Relaxed point defects in SiC (P63mc)

Each is one defect in a periodic cell, named by the atoms that it adds and removes. Nearby atoms may have rearranged, and its site needn't be the most stable one. Unless it was free, the lattice is the bulk crystal's, which may come from another functional.

Cr in place of one Si atom (C92CrSi91, atomic moments summing to 1.8 μB), relaxed in r2SCAN:
184
Lattice="1.5388 7.996 10.0762 10.7718 7.996 0 -9.233 10.6613 0" pbc="T T T"
Si -3.079 5.33 0
Si -0.001 5.328 0.001
Si 3.078 5.331 -0.001
Si 6.154 5.332 0.001
Si -4.618 7.996 0
Si -1.541 7.994 0.001
Si 1.538 7.995 0.001
Si 4.615 7.997 0
Si -6.158 10.663 0.002
Si -3.079 10.661 0
Si -0.001 10.661 0
Si 3.076 10.662 -0.001
Si -4.617 13.326 0
Si -1.54 13.326 -0.001
Si 1.539 13.327 -0.001
Si 4.618 13.326 0
Si 3.078 15.992 0
C 1.592 2.695 1.869
C -0.001 5.334 1.89
C 3.084 5.341 1.888
C -4.619 7.997 1.888
C -1.541 7.997 1.889
C 1.538 7.998 1.889
C 4.616 7.999 1.888
C 7.689 7.994 1.887
C -6.155 10.659 1.891
C -3.078 10.659 1.888
C -0.002 10.661 1.888
C 3.073 10.662 1.888
C 6.145 10.659 1.888
C 9.184 10.689 1.866
C -4.605 13.326 1.889
C -1.537 13.323 1.887
C 1.54 13.327 1.888
C 4.619 13.323 1.888
C 7.69 13.334 1.889
C -3.079 15.991 1.888
C -0.007 15.982 1.888
C 3.082 15.983 1.889
C 1.536 18.598 1.869
Si -1.542 4.451 2.522
Si 1.543 4.455 2.522
Si -3.081 7.112 2.52
Si -0.001 7.111 2.518
Si 3.078 7.114 2.52
Si 6.151 7.106 2.518
Si -4.616 9.772 2.519
Si -1.54 9.773 2.519
Si 1.536 9.774 2.519
Si 4.609 9.774 2.52
Si 7.684 9.77 2.522
Cr 10.774 9.772 2.516
Si -6.141 12.435 2.524
Si -3.072 12.434 2.52
Si 0.002 12.438 2.518
Si 3.078 12.438 2.518
Si 6.157 12.436 2.52
Si -4.616 15.102 2.52
Si -1.544 15.097 2.52
Si 1.537 15.103 2.519
Si 4.62 15.097 2.52
Si -0.011 17.759 2.522
Si 3.083 17.76 2.524
C 1.54 4.446 4.415
C -0.002 7.108 4.412
C 3.077 7.11 4.414
C -4.62 9.773 4.413
C -1.541 9.773 4.413
C 1.536 9.773 4.413
C 4.613 9.773 4.413
C 7.689 9.771 4.414
C -6.153 12.438 4.417
C -3.077 12.437 4.414
C 0 12.438 4.413
C 3.076 12.438 4.413
C 6.155 12.437 4.414
C 9.229 12.442 4.415
C -4.617 15.103 4.415
C -1.542 15.102 4.414
C 1.537 15.104 4.414
C 4.615 15.102 4.414
C 7.691 15.105 4.414
C -3.08 17.768 4.412
C -0.005 17.764 4.415
C 3.076 17.764 4.417
C 1.538 20.434 4.474
Si -0.002 5.331 5.038
Si -1.541 7.996 5.036
Si 1.537 7.997 5.037
Si 4.616 7.997 5.037
Si -3.081 10.66 5.036
Si -0.003 10.661 5.036
Si 3.075 10.661 5.036
Si 6.153 10.66 5.037
Si 9.224 10.665 5.042
Si -4.615 13.326 5.039
Si -1.539 13.326 5.036
Si 1.538 13.327 5.036
Si 4.616 13.326 5.036
Si 7.691 13.329 5.039
Si -6.155 15.994 5.038
Si -3.079 15.992 5.038
Si -0.003 15.99 5.039
Si 3.077 15.989 5.04
Si 6.152 15.992 5.038
Si 1.535 18.648 5.043
Si -1.542 18.656 5.04
Si 4.614 18.656 5.041
Si 3.084 21.327 5.043
C 1.538 7.996 6.925
C -3.081 10.66 6.924
C -0.002 10.661 6.924
C 3.076 10.661 6.924
C 6.154 10.661 6.924
C -4.615 13.327 6.927
C -1.539 13.328 6.924
C 1.538 13.328 6.924
C 4.615 13.328 6.924
C 7.691 13.328 6.927
C 10.77 13.326 6.925
C -6.152 15.993 6.925
C -3.078 15.992 6.926
C -0.001 15.99 6.928
C 3.076 15.99 6.928
C 6.153 15.992 6.926
C 9.23 15.991 6.924
C -4.616 18.657 6.925
C -1.54 18.657 6.927
C 1.537 18.651 6.934
C 4.615 18.657 6.928
C -0.007 21.326 6.933
C 3.083 21.326 6.934
Si -1.543 11.551 7.55
Si -0.003 8.883 7.552
Si 3.079 8.884 7.553
Si 1.537 11.552 7.552
Si 4.616 11.551 7.55
Si 7.688 11.552 7.561
Si -3.077 14.216 7.558
Si -0.001 14.214 7.558
Si 3.076 14.214 7.558
Si 6.152 14.216 7.558
Si 9.231 14.215 7.556
Si -7.694 16.877 7.55
Si -4.616 16.882 7.558
Si -1.539 16.88 7.558
Si 1.537 16.875 7.562
Si 4.614 16.88 7.558
Si 7.692 16.88 7.556
Si -3.078 19.546 7.558
Si -0.001 19.546 7.557
Si 3.076 19.546 7.557
Si 6.154 19.546 7.557
Si 1.538 22.21 7.557
Si 4.621 22.214 7.561
C 3.076 8.884 9.447
C 1.538 11.549 9.445
C -1.545 11.552 9.441
C 4.621 11.553 9.442
C 10.77 16.879 9.446
C 3.077 24.87 9.442
C -3.078 14.215 9.452
C 0 14.213 9.453
C 3.076 14.214 9.453
C 6.155 14.216 9.452
C 9.232 14.215 9.451
C -4.617 16.882 9.453
C -1.54 16.88 9.452
C 1.537 16.878 9.456
C 4.615 16.881 9.452
C 7.693 16.881 9.451
C -3.08 19.546 9.452
C -0.001 19.545 9.452
C 3.076 19.546 9.452
C 6.154 19.545 9.451
C -1.54 22.212 9.455
C 1.538 22.21 9.451
C 4.618 22.211 9.455
Si 1.537 7.992 10.065
Si -0.004 10.662 10.063
Si 3.08 10.663 10.064
Si 9.232 15.991 10.074
Si 7.693 18.657 10.075
Si 1.538 23.987 10.075

In in place of one Si atom (C48InSi47, charge -1), loosely relaxed in r2SCAN:
96
Lattice="0 0 10.0762 9.233 5.3307 0 0 10.6613 0" pbc="T T T"
Si 4.625 2.674 0.001
Si 0 5.322 0.005
Si 3.089 5.334 0.002
Si 6.162 5.335 0.004
Si 1.536 7.983 0.001
Si 4.608 8.005 0.001
Si 3.07 10.665 0.004
Si 6.143 10.664 0.001
Si 7.698 13.315 0.002
C 1.72 2.77 1.815
C 7.513 8.099 1.814
C 9.232 15.783 1.814
C 6.164 5.335 1.891
C 3.102 5.357 1.888
C 1.548 7.958 1.888
C 4.58 8.006 1.888
C 9.231 10.65 1.891
C 3.067 10.665 1.891
C 6.127 10.687 1.888
C 4.652 13.335 1.888
C 7.685 13.291 1.888
In 0 1.776 2.523
Si 3.104 1.801 2.505
Si 4.624 4.447 2.513
Si 1.572 4.453 2.505
Si 3.076 7.107 2.512
Si 6.127 7.131 2.505
Si 1.529 9.736 2.504
Si 4.603 9.778 2.513
Si 7.657 9.783 2.504
Si 6.154 12.437 2.512
Si 9.231 12.424 2.513
Si 7.701 15.067 2.505
C 3.076 1.782 4.411
C 1.542 4.438 4.411
C 4.618 4.443 4.41
C -0.001 7.103 4.41
C 3.077 7.107 4.407
C 6.155 7.112 4.411
C 1.532 9.771 4.411
C 4.612 9.774 4.41
C 7.689 9.768 4.411
C 6.155 12.437 4.407
C 7.699 15.101 4.411
C -0.001 1.776 4.638
Si 4.618 2.665 5.032
Si -0.001 5.323 5.029
Si 3.078 5.331 5.032
Si 6.161 5.333 5.029
Si 1.539 7.994 5.032
Si 4.614 7.996 5.031
Si 3.071 10.664 5.029
Si 6.154 10.662 5.031
Si 7.694 13.324 5.032
Si 0 -0.001 5.079
Si 1.539 2.665 5.079
Si 7.694 7.995 5.079
C 4.623 2.668 6.918
C 0 5.326 6.922
C 3.084 5.334 6.918
C 6.159 5.332 6.921
C 1.539 7.988 6.918
C 4.61 7.999 6.918
C 3.074 10.663 6.922
C 6.149 10.665 6.918
C 7.694 13.319 6.918
C 1.561 2.678 6.962
C 7.672 8.008 6.962
C 0 10.636 6.961
Si 1.539 0.889 7.57
Si 0 3.553 7.57
Si 3.097 3.564 7.561
Si 1.542 6.213 7.553
Si 4.621 6.224 7.553
Si 7.695 6.219 7.57
Si 0.001 8.863 7.561
Si 3.072 8.885 7.553
Si 6.137 8.895 7.561
Si 7.692 11.543 7.553
Si 4.614 11.555 7.553
Si 6.163 14.215 7.553
C 3.109 3.571 9.43
C 1.544 6.21 9.448
C 4.624 6.228 9.448
C 0.002 8.85 9.429
C 3.069 8.886 9.448
C 6.127 8.902 9.429
C 7.691 11.54 9.448
C 4.611 11.558 9.448
C 6.167 14.217 9.449
C 1.538 0.89 9.46
C 0.001 3.552 9.46
C 7.697 6.22 9.46
Si 1.571 2.684 10.068
Si 7.662 8.014 10.068
Si 0 10.624 10.067

In in place of one Si atom (C48InSi47, charge +1), loosely relaxed in r2SCAN:
96
Lattice="0 0 10.0762 9.233 5.3307 0 0 10.6613 0" pbc="T T T"
Si 0.007 5.33 0.001
Si 3.079 10.67 0
C 1.707 2.768 1.81
C 7.488 8.102 1.793
C 9.216 15.771 1.793
C 0.005 5.324 1.886
C 6.156 5.334 1.883
C 3.094 5.364 1.881
C 1.534 7.978 1.879
C 4.578 8.014 1.881
C 3.071 10.673 1.886
C 6.133 10.673 1.88
C 4.645 13.329 1.882
C 7.685 13.289 1.88
In 0.012 1.785 2.526
Si 3.11 1.803 2.515
Si 1.579 4.461 2.515
Si 4.626 4.451 2.52
Si 0 7.101 2.521
Si 3.081 7.116 2.523
Si 6.118 7.12 2.517
Si 1.551 9.759 2.524
Si 4.609 9.78 2.521
Si 7.687 9.797 2.526
Si 6.163 12.441 2.524
Si 7.686 15.066 2.515
C 3.074 1.785 4.41
C 1.543 4.443 4.41
C 4.618 4.446 4.407
C 7.697 4.443 4.406
C -0.001 7.109 4.409
C 3.076 7.113 4.406
C 6.154 7.115 4.408
C 1.531 9.778 4.412
C 4.61 9.779 4.41
C 7.69 9.773 4.414
C 6.154 12.442 4.406
C 9.231 7.113 4.619
Si 4.612 2.668 5.036
Si 0 5.329 5.035
Si 3.075 5.334 5.036
Si 6.155 5.334 5.032
Si 1.535 7.997 5.036
Si 4.61 8.001 5.036
Si 3.069 10.669 5.037
Si 6.147 10.665 5.037
Si 7.69 13.326 5.036
Si 1.539 2.67 5.081
Si 9.225 5.33 5.081
Si 7.685 7.998 5.082
C 4.623 2.671 6.916
C 0.001 5.331 6.92
C 3.083 5.339 6.916
C 6.157 5.336 6.918
C 1.541 7.993 6.917
C 4.609 8.003 6.916
C 3.075 10.668 6.922
C 6.15 10.67 6.918
C 7.693 13.322 6.916
C 1.56 2.682 6.958
C 7.673 8.013 6.956
C 0 10.643 6.956
Si 6.158 3.556 7.549
Si 4.617 6.227 7.55
Si 1.539 0.893 7.563
Si 0.001 3.558 7.563
Si 3.095 3.568 7.557
Si 1.539 6.217 7.551
Si 7.688 6.221 7.559
Si 3.07 8.889 7.55
Si 6.133 8.898 7.554
Si 7.691 11.547 7.55
Si 4.611 11.557 7.552
Si 9.229 14.195 7.551
C 3.11 3.575 9.426
C 1.545 6.215 9.445
C 4.625 6.232 9.444
C 7.695 6.221 9.448
C 0.002 8.851 9.422
C 3.071 8.892 9.445
C 6.126 8.907 9.425
C 7.695 11.543 9.444
C 4.614 11.56 9.446
C 6.167 14.219 9.444
C 1.541 0.893 9.453
C 0.005 3.557 9.453
Si 7.676 8.016 10.04
Si 0.007 10.636 10.042
Si 1.579 2.689 10.057
Si 4.63 2.677 10.072
Si 3.094 5.34 10.073
Si 6.163 5.337 10.073
Si 1.543 7.994 10.069
Si 4.612 8.007 10.073
Si 6.154 10.67 10.07
Si 7.699 13.32 10.072

In in place of one Si atom (C48InSi47, atomic moments summing to 0.6 μB), loosely relaxed in r2SCAN:
96
Lattice="0 0 10.0762 9.233 5.3307 0 0 10.6613 0" pbc="T T T"
C 1.712 2.763 1.809
C 7.492 8.093 1.796
C 9.217 15.77 1.798
C 0.003 5.316 1.884
C 6.158 5.328 1.883
C 3.097 5.356 1.881
C 1.538 7.968 1.88
C 4.578 8.005 1.88
C 3.069 10.666 1.885
C 6.131 10.669 1.879
C 4.649 13.324 1.88
C 7.685 13.283 1.88
In 0.013 1.778 2.527
Si 3.107 1.797 2.508
Si 4.623 4.441 2.513
Si 1.576 4.452 2.507
Si 3.076 7.107 2.516
Si 6.115 7.114 2.511
Si 1.543 9.746 2.516
Si 4.605 9.773 2.515
Si 7.677 9.788 2.516
Si 6.159 12.432 2.516
Si 9.231 12.423 2.515
Si 7.686 15.058 2.51
C 3.075 1.778 4.408
C 1.544 4.434 4.407
C 4.618 4.439 4.405
C 0 7.1 4.407
C 3.076 7.105 4.404
C 6.155 7.108 4.408
C 1.531 9.771 4.41
C 4.612 9.771 4.407
C 7.692 9.763 4.411
C 6.155 12.432 4.404
C 7.697 15.098 4.407
C -0.001 1.774 4.625
Si 0.003 5.321 5.03
Si 3.078 5.328 5.031
Si 6.157 5.328 5.029
Si 1.538 7.991 5.031
Si 4.612 7.993 5.032
Si 3.073 10.662 5.031
Si 6.152 10.657 5.031
Si 4.616 13.322 5.03
Si 7.693 13.319 5.03
Si 1.541 2.663 5.078
Si 7.69 7.99 5.08
Si 9.228 15.986 5.079
C 0 5.323 6.918
C 3.083 5.331 6.914
C 6.157 5.328 6.918
C 1.539 7.985 6.914
C 4.61 7.996 6.915
C 3.074 10.659 6.919
C 6.15 10.662 6.915
C 4.622 13.326 6.913
C 7.694 13.315 6.913
C 1.56 2.673 6.957
C 7.673 8.004 6.957
C -0.001 10.633 6.957
Si 1.541 6.21 7.548
Si 4.618 6.22 7.547
Si 3.071 8.881 7.548
Si 7.693 11.54 7.548
Si 4.613 11.551 7.547
Si 6.161 14.21 7.547
Si 0.002 3.551 7.563
Si 3.096 3.56 7.555
Si 7.692 6.214 7.56
Si 6.136 8.891 7.552
Si 1.54 11.547 7.564
Si 9.232 14.189 7.553
C 3.109 3.568 9.425
C 1.544 6.208 9.444
C 4.623 6.224 9.443
C 0 8.845 9.424
C 3.069 8.884 9.444
C 6.125 8.899 9.425
C 7.692 11.537 9.444
C 4.612 11.553 9.443
C 6.166 14.212 9.443
C 0.003 3.549 9.454
C 7.693 6.214 9.451
C 1.539 11.548 9.454
Si 7.668 8.008 10.041
Si 0.001 10.625 10.044
Si 1.575 2.682 10.057
Si 0.002 5.321 10.073
Si 3.09 5.331 10.071
Si 6.159 5.328 10.072
Si 1.538 7.984 10.068
Si 4.608 7.999 10.07
Si 3.073 10.662 10.074
Si 6.147 10.662 10.068
Si 4.626 13.33 10.07
Si 7.696 13.311 10.07

Zn in place of one Si atom (C48Si47Zn, atomic moments summing to 1.2 μB), relaxed in r2SCAN:
96
Lattice="0 0 10.0762 9.233 5.3307 0 0 10.6613 0" pbc="T T T"
Si 0.006 5.328 0
Si 6.156 5.33 0.003
Si 1.544 7.993 -0.001
Si 4.612 7.999 0.001
Si 3.078 10.667 -0.001
Si 7.695 13.321 0.001
C 1.642 2.726 1.824
C 7.554 8.068 1.841
C 9.224 15.835 1.842
C 0.004 5.328 1.887
C 3.087 5.347 1.883
C 6.154 5.33 1.891
C 1.539 7.985 1.885
C 4.599 8.007 1.887
C 3.077 10.666 1.886
C 6.145 10.668 1.885
C 4.634 13.327 1.882
C 7.694 13.307 1.887
Zn 0.043 1.802 2.525
Si 3.08 1.793 2.503
Si 1.554 4.436 2.502
Si 4.615 4.442 2.517
Si 0.001 7.102 2.521
Si 3.079 7.108 2.522
Si 6.135 7.102 2.53
Si 1.553 9.768 2.53
Si 4.612 9.777 2.521
Si 7.697 9.787 2.529
Si 6.157 12.439 2.522
Si 7.68 15.087 2.529
C 3.076 1.778 4.403
C 1.539 4.44 4.404
C 4.614 4.44 4.41
C -0.001 7.103 4.414
C 3.073 7.109 4.412
C 6.141 7.104 4.42
C 1.534 9.772 4.419
C 4.612 9.774 4.414
C 7.691 9.768 4.419
C 6.154 12.433 4.412
C 7.685 15.092 4.419
C 9.203 7.089 4.557
Si 1.535 2.663 5.027
Si 0.002 5.324 5.035
Si 3.075 5.33 5.031
Si 6.151 5.327 5.042
Si 1.536 7.996 5.039
Si 4.609 7.998 5.041
Si 3.073 10.666 5.035
Si 6.153 10.658 5.039
Si 4.615 13.324 5.031
Si 7.693 13.318 5.041
Si 7.677 7.99 5.055
Si 9.221 15.98 5.055
C 1.541 2.667 6.926
C 0.003 5.327 6.923
C 3.08 5.334 6.916
C 6.154 5.328 6.928
C 1.539 7.993 6.926
C 4.611 7.999 6.927
C 7.681 7.999 6.948
C 3.075 10.665 6.923
C 6.152 10.662 6.926
C 4.621 13.326 6.916
C 7.694 13.319 6.927
C 9.231 15.978 6.947
Si 3.089 3.56 7.544
Si 1.538 0.89 7.557
Si 0.001 3.552 7.557
Si 1.542 6.216 7.554
Si 4.617 6.222 7.556
Si 7.692 6.216 7.562
Si 0 8.875 7.559
Si 3.075 8.889 7.556
Si 6.147 8.889 7.56
Si 7.696 11.544 7.556
Si 4.615 11.553 7.554
Si 6.159 14.212 7.556
C 1.545 0.896 9.45
C 0.009 3.555 9.45
C 3.1 3.567 9.422
C 1.544 6.218 9.449
C 4.618 11.555 9.448
C 4.623 6.226 9.45
C 7.694 6.218 9.456
C 0.004 8.871 9.451
C 3.077 8.891 9.45
C 6.146 8.893 9.451
C 7.699 11.545 9.451
C 6.165 14.216 9.45
Si 0.007 0.004 10.062
Si 1.567 2.681 10.07
Si 4.621 2.671 10.071
Si 3.085 5.332 10.072
Si 7.702 7.998 10.061
Si 6.155 10.667 10.074

Zn in place of one Si atom (C48Si47Zn, charge +2, atomic moments summing to 1.2 μB), loosely relaxed in r2SCAN:
96
Lattice="0 0 10.0762 9.233 5.3307 0 0 10.6613 0" pbc="T T T"
Si 1.54 2.698 0.016
Si 4.624 2.669 0.006
Si 0.003 5.337 0.004
Si 3.085 5.335 0.009
Si 6.143 5.325 0.01
Si 1.569 7.99 0.012
Si 4.625 7.993 0.004
Si 7.704 8.022 0.013
Si 3.109 10.643 0.016
Si 6.164 10.663 0.009
Si 7.684 13.318 0.01
Zn 9.224 15.985 0.004
C 1.542 2.672 1.89
C 4.616 2.665 1.885
C 0.002 5.334 1.886
C 3.079 5.332 1.886
C 6.15 5.331 1.889
C 1.543 7.995 1.89
C 4.62 7.996 1.886
C 7.694 8.001 1.89
C 3.085 10.661 1.891
C 6.157 10.662 1.886
C 7.693 13.323 1.889
C 0.003 0.003 2.049
Si 0.005 1.806 2.531
Si 3.082 1.78 2.522
Si 4.614 4.441 2.522
Si 7.672 4.43 2.528
Si 1.543 4.452 2.523
Si 0.004 7.109 2.521
Si 3.087 7.107 2.522
Si 6.158 7.11 2.521
Si 1.567 9.763 2.53
Si 4.627 9.772 2.523
Si 7.698 9.781 2.522
Si 6.153 12.437 2.523
C 3.075 1.776 4.411
C 1.536 4.446 4.411
C 4.613 4.44 4.41
C 7.688 4.439 4.426
C 3.08 7.105 4.409
C 6.154 7.107 4.41
C 9.231 7.112 4.428
C 1.541 9.77 4.428
C 4.618 9.769 4.411
C 7.693 9.777 4.409
C 6.151 12.436 4.41
C 9.232 12.438 4.41
Si 1.54 2.671 5.033
Si 4.612 2.663 5.036
Si 3.074 5.33 5.035
Si 6.144 5.331 5.034
Si 9.228 5.329 5.038
Si 1.538 7.989 5.032
Si 4.614 7.993 5.037
Si 7.687 8 5.033
Si 3.082 10.66 5.032
Si 6.153 10.659 5.035
Si 9.228 10.662 5.037
Si 7.688 13.318 5.034
C 1.536 2.673 6.918
C 4.615 2.664 6.921
C 3.078 5.328 6.919
C 6.147 5.326 6.918
C 9.23 5.33 6.936
C 1.547 7.989 6.916
C 4.617 7.995 6.922
C 7.693 8.007 6.917
C 3.082 10.656 6.918
C 6.153 10.663 6.92
C 9.231 10.663 6.922
C 7.686 13.322 6.918
Si 1.545 0.893 7.532
Si 7.673 6.228 7.54
Si 9.229 14.195 7.539
Si 3.076 3.554 7.551
Si 6.149 3.55 7.552
Si 1.535 6.213 7.551
Si 4.608 6.219 7.552
Si 3.078 8.881 7.551
Si 6.148 8.886 7.551
Si 9.229 8.888 7.551
Si 4.614 11.549 7.551
Si 7.689 11.543 7.552
C 0 3.56 9.444
C 3.083 3.558 9.443
C 6.156 3.554 9.445
C 1.54 6.21 9.442
C 4.602 6.223 9.444
C 7.571 6.295 9.402
C 0.006 8.74 9.401
C 3.085 8.881 9.444
C 6.147 8.891 9.442
C 7.691 11.535 9.444
C 1.669 11.624 9.402
C 4.622 11.552 9.443

Zn in place of one Si atom (C48Si47Zn, charge -1, atomic moments summing to 0.6 μB), relaxed in r2SCAN:
96
Lattice="0 0 10.0762 9.233 5.3307 0 0 10.6613 0" pbc="T T T"
Si 3.081 5.338 0.003
Si 6.15 5.327 -0.001
Si 7.711 7.989 0.002
Zn 0.038 10.674 0.044
Si 6.163 10.656 0.003
C 1.539 2.667 1.888
C 4.614 2.664 1.885
C 0.001 5.335 1.886
C 3.077 5.333 1.889
C 6.156 5.327 1.89
C 1.54 8.003 1.888
C 4.62 7.995 1.887
C 7.701 7.995 1.89
C 3.077 10.661 1.887
C 6.156 10.659 1.888
C 7.691 13.329 1.888
C 9.23 5.332 2.041
Si 0.005 1.76 2.537
Si 3.071 1.773 2.516
Si 1.537 4.439 2.514
Si 4.617 4.441 2.515
Si 7.71 4.451 2.534
Si 3.075 7.112 2.515
Si 6.161 7.104 2.515
Si 1.524 9.787 2.535
Si 4.612 9.773 2.514
Si 7.696 9.771 2.516
Si 6.155 12.44 2.514
Si 9.231 12.447 2.514
C 0 1.796 4.435
C 3.072 1.774 4.412
C 1.537 4.448 4.409
C 4.61 4.438 4.409
C 7.678 4.434 4.435
C 3.082 7.105 4.409
C 6.158 7.106 4.412
C 1.553 9.764 4.433
C 4.619 9.769 4.408
C 7.694 9.78 4.41
C 6.147 12.436 4.408
C 9.231 12.442 4.411
Si 0.001 0.001 5.035
Si 1.536 2.672 5.042
Si 4.608 2.661 5.036
Si 0.001 5.336 5.036
Si 3.076 5.33 5.034
Si 6.15 5.324 5.037
Si 1.545 7.996 5.038
Si 4.62 7.995 5.035
Si 7.698 8.002 5.039
Si 3.081 10.656 5.041
Si 6.153 10.661 5.034
Si 7.685 13.325 5.037
C 0.004 0.001 6.928
C 1.54 2.675 6.917
C 4.612 2.663 6.925
C 3.076 5.331 6.922
C 6.141 5.325 6.915
C 1.543 7.99 6.917
C 4.615 7.995 6.924
C 7.691 8.004 6.918
C 3.086 10.658 6.917
C 6.155 10.66 6.921
C 9.232 10.662 6.924
C 7.682 13.318 6.913
Si 7.682 6.217 7.546
Si 9.224 14.203 7.549
Si 1.554 0.897 7.571
Si 0.003 3.551 7.555
Si 3.075 3.555 7.56
Si 1.538 6.221 7.556
Si 4.614 6.219 7.557
Si 3.075 8.888 7.555
Si 6.155 8.883 7.556
Si 4.616 11.546 7.56
Si 7.692 11.547 7.557
Si 6.153 14.213 7.551
C 1.656 0.959 9.398
C 0.011 3.553 9.449
C 7.566 6.273 9.387
C 3.081 8.892 9.448
C 6.155 8.884 9.45
C 9.212 14.081 9.387
C 6.154 14.211 9.445
C 3.09 3.579 9.453
C 1.542 6.219 9.45
C 4.602 6.226 9.45
C 4.642 11.545 9.453
C 7.69 11.53 9.451
Si 1.56 2.655 10.066
Si 0.002 5.328 10.073
Si 1.535 8.012 10.074
Si 4.614 7.999 10.074
Si 3.076 10.683 10.066
Si 4.619 13.326 10.072
Si 7.694 13.317 10.072

Zn in place of one Si atom (C48Si47Zn, charge +1, atomic moments summing to 1.8 μB), loosely relaxed in r2SCAN:
96
Lattice="0 0 10.0762 9.233 5.3307 0 0 10.6613 0" pbc="T T T"
Si 1.538 2.695 0.012
Si 4.619 2.667 0.002
Si 0.001 5.333 0.001
Si 3.08 5.334 0.006
Si 6.137 5.324 0.007
Zn 9.214 5.32 0.002
Si 1.562 7.985 0.009
Si 4.619 7.995 0.001
Si 7.696 8.02 0.009
Si 3.103 10.645 0.013
Si 6.159 10.661 0.006
Si 7.679 13.314 0.007
C 1.54 2.67 1.891
C 4.617 2.666 1.885
C 0.001 5.332 1.886
C 3.079 5.331 1.887
C 6.152 5.332 1.89
C 1.542 7.993 1.891
C 4.618 7.996 1.886
C 7.692 8.001 1.891
C 3.083 10.66 1.891
C 6.155 10.663 1.887
C 7.694 13.324 1.89
C 0.002 0.002 2.054
Si 0 1.804 2.53
Si 3.08 1.779 2.519
Si 1.539 4.449 2.521
Si 4.612 4.44 2.521
Si 7.67 4.429 2.53
Si 0 7.106 2.521
Si 3.083 7.104 2.522
Si 6.153 7.109 2.521
Si 1.561 9.76 2.53
Si 4.623 9.77 2.521
Si 7.693 9.78 2.521
Si 6.151 12.436 2.521
C -0.001 1.782 4.43
C 3.077 1.777 4.411
C 1.538 4.446 4.411
C 4.614 4.441 4.411
C 7.69 4.44 4.43
C 0 7.108 4.413
C 3.08 7.105 4.412
C 6.155 7.108 4.413
C 1.543 9.77 4.43
C 4.619 9.771 4.411
C 7.693 9.776 4.411
C 6.153 12.437 4.411
Si 0 0 5.04
Si 1.544 2.671 5.032
Si 4.616 2.665 5.035
Si 0 5.331 5.035
Si 3.078 5.33 5.034
Si 6.148 5.332 5.035
Si 1.542 7.99 5.034
Si 4.617 7.996 5.035
Si 7.69 8.002 5.034
Si 3.086 10.663 5.032
Si 6.155 10.662 5.034
Si 7.692 13.32 5.035
C 1.538 2.674 6.919
C 4.615 2.664 6.922
C 0 5.332 6.922
C 3.077 5.331 6.92
C 6.147 5.327 6.92
C 9.231 5.33 6.939
C 1.547 7.992 6.919
C 4.617 7.996 6.922
C 7.694 8.006 6.919
C 3.084 10.656 6.919
C 6.155 10.661 6.92
C 7.687 13.321 6.92
Si 1.55 0.895 7.53
Si 3.081 3.556 7.549
Si 7.679 6.229 7.539
Si 0.001 8.867 7.539
Si 4.62 11.551 7.549
Si 0 3.558 7.55
Si 6.153 3.552 7.55
Si 1.539 6.215 7.55
Si 4.611 6.221 7.551
Si 3.082 8.882 7.55
Si 6.152 8.887 7.55
Si 7.693 11.544 7.551
C 1.671 0.964 9.401
C 0 3.558 9.446
C 3.085 3.56 9.444
C 6.155 3.554 9.446
C 1.542 6.208 9.445
C 4.602 6.225 9.446
C 7.567 6.298 9.403
C 0.005 8.735 9.403
C 3.082 8.882 9.446
C 6.146 8.893 9.445
C 7.691 11.534 9.445
C 4.623 11.552 9.444
